Relaxed surfaces of RbAl5Ga2N6O2 (Cmc21)

Miller indices refer to the conventional cell with roughly a = 3.1 Å, b = 47.0 Å, c = 5.1 Å. A slab's termination, or an adsorbate's site, needn't be the most stable one. Unless it was free, the lattice is the bulk crystal's, which may come from another functional.

A (010) slab (10 Al, 4 Ga, 12 N, 4 O and 2 Rb atoms), relaxed in r2SCAN+rVV10:
32
Lattice="3.119 0 0 0 5.0914 0 0 0 37.61" pbc="T T F"
Rb 0 0.559 7.979
O 0 3.226 8.974
Al 1.56 2.875 9.835
O 1.56 1.114 9.973
N 1.56 3.626 11.543
Al 1.56 0.418 11.587
N 0 1.003 12.481
Ga 0 2.959 12.501
Ga 0 0.419 14.327
N 0 3.551 14.351
Al 1.56 2.968 15.239
N 1.56 1.074 15.27
Al 1.56 0.431 17.037
N 1.56 3.605 17.022
N 0 1.058 17.917
Al 0 2.98 17.907
Al 0 0.434 19.703
N 0 3.603 19.693
N 1.56 1.059 20.588
Al 1.56 2.977 20.573
N 1.56 3.62 22.34
Al 1.56 0.423 22.371
N 0 1.006 23.259
Ga 0 2.965 23.283
Ga 0 0.413 25.109
N 0 3.549 25.129
Al 1.56 2.964 26.023
N 1.56 1.08 26.067
O 1.56 3.66 27.637
Al 1.56 0.33 27.775
O 0 0.68 28.636
Rb 0 3.105 29.631

A (010) slab (20 Al, 8 Ga, 24 N, 8 O and 4 Rb atoms), relaxed in r2SCAN+rVV10 with the first 36 atoms held:
64
Lattice="3.119 0 0 0 5.0914 0 0 0 61.0891" pbc="T T F"
N 0 1.059 17.917
Al 0 2.981 17.906
Al 0 0.436 19.704
N 0 3.605 19.693
N 1.56 1.061 20.588
Al 1.56 2.978 20.572
N 1.56 3.621 22.339
Al 1.56 0.424 22.371
N 0 1.007 23.26
Ga 0 2.967 23.281
Ga 0 0.414 25.111
N 0 3.55 25.125
Al 1.56 2.968 26.022
N 1.56 1.083 26.073
O 1.56 3.664 27.628
Al 1.56 0.323 27.773
O 0 0.665 28.668
Rb 0 3.102 29.66
Rb 1.56 0.557 31.429
O 1.56 3.21 32.421
Al 0 2.868 33.316
O 0 1.119 33.461
N 0 3.628 35.017
Al 0 0.422 35.067
N 1.56 1.004 35.964
Ga 1.56 2.959 35.979
Ga 1.56 0.421 37.808
N 1.56 3.553 37.829
Al 0 2.97 38.718
N 0 1.076 38.751
Al 0 0.433 40.517
N 0 3.607 40.501
N 1.56 1.059 41.397
Al 1.56 2.981 41.385
Al 1.56 0.436 43.183
N 1.56 3.605 43.172
Rb 0 0.559 7.979
O 0 3.226 8.974
Al 1.56 2.875 9.835
O 1.56 1.114 9.973
N 1.56 3.626 11.543
Al 1.56 0.418 11.587
N 0 1.003 12.481
Ga 0 2.959 12.501
Ga 0 0.419 14.327
N 0 3.551 14.351
Al 1.56 2.968 15.239
N 1.56 1.074 15.27
Al 1.56 0.431 17.037
N 1.56 3.605 17.022
N 0 1.059 44.067
Al 0 2.976 44.052
Al 0 0.423 45.85
N 0 3.62 45.819
N 1.56 1.006 46.738
Ga 1.56 2.965 46.762
Ga 1.56 0.413 48.589
N 1.56 3.549 48.608
N 0 1.08 49.546
Al 0 2.964 49.502
O 0 3.66 51.116
Al 0 0.33 51.254
O 1.56 0.68 52.115
Rb 1.56 3.105 53.11
